Relaxed point defects in ScHf2N2 (Immm)

Each is one defect in a periodic cell, named by the atoms that it adds and removes. Nearby atoms may have rearranged, and its site needn't be the most stable one. Unless it was free, the lattice is the bulk crystal's, which may come from another functional.

Ta in place of one Hf atom (Hf19N20Sc10Ta), relaxed in r2SCAN:
50
Lattice="-3.2463 8.8859 0 -4.8695 -6.6644 -4.8682 -8.1159 -2.2215 4.8682" pbc="T T T"
Sc -4.869 -6.657 -4.864
N -6.499 -6.662 -3.271
N -6.486 2.22 -3.27
N -6.492 -2.222 -3.23
Hf -6.477 -4.456 -3.108
Hf -9.724 0.014 -3.116
Hf -6.507 0.013 -3.113
Hf -6.509 4.426 -3.11
Ta -8.117 2.221 -1.812
Hf -8.102 -6.664 -1.742
Hf -11.363 -2.22 -1.743
Hf -8.113 -2.205 -1.735
Hf -4.87 -2.236 -1.735
Hf -4.885 2.219 -1.74
N -11.364 -4.441 -1.614
N -8.108 -4.436 -1.623
N -11.362 0.004 -1.635
N -8.117 0.024 -1.616
N -4.872 -0.005 -1.63
N -8.117 4.42 -1.609
N -4.877 4.438 -1.62
Sc -12.987 -4.452 0.003
Sc -9.742 -4.461 0.008
Sc -12.992 0.009 0.001
Sc -3.241 0.014 0.003
Sc -9.731 0.057 -0.007
Sc -6.5 0.059 -0.008
Sc -9.73 4.385 -0.003
Sc -6.499 4.389 -0.001
Sc -3.244 4.435 0.011
N -11.367 -4.449 1.634
N -11.368 -0.002 1.627
N -8.116 0.001 1.615
N -4.864 0.002 1.624
N -11.364 4.44 1.629
N -8.112 4.443 1.622
N -4.866 4.447 1.637
Hf -11.364 -2.22 1.748
Hf -8.117 -2.221 1.741
Hf -8.114 2.222 1.735
Hf -8.116 6.667 1.741
Hf -11.363 2.218 1.765
Hf -4.867 2.223 1.768
Hf -9.743 -4.446 3.123
Hf -9.74 0.003 3.114
Hf -6.491 0.004 3.112
Hf -9.737 4.439 3.118
N -9.736 -2.221 3.229
N -6.495 -2.221 3.225
N -9.737 2.221 3.255
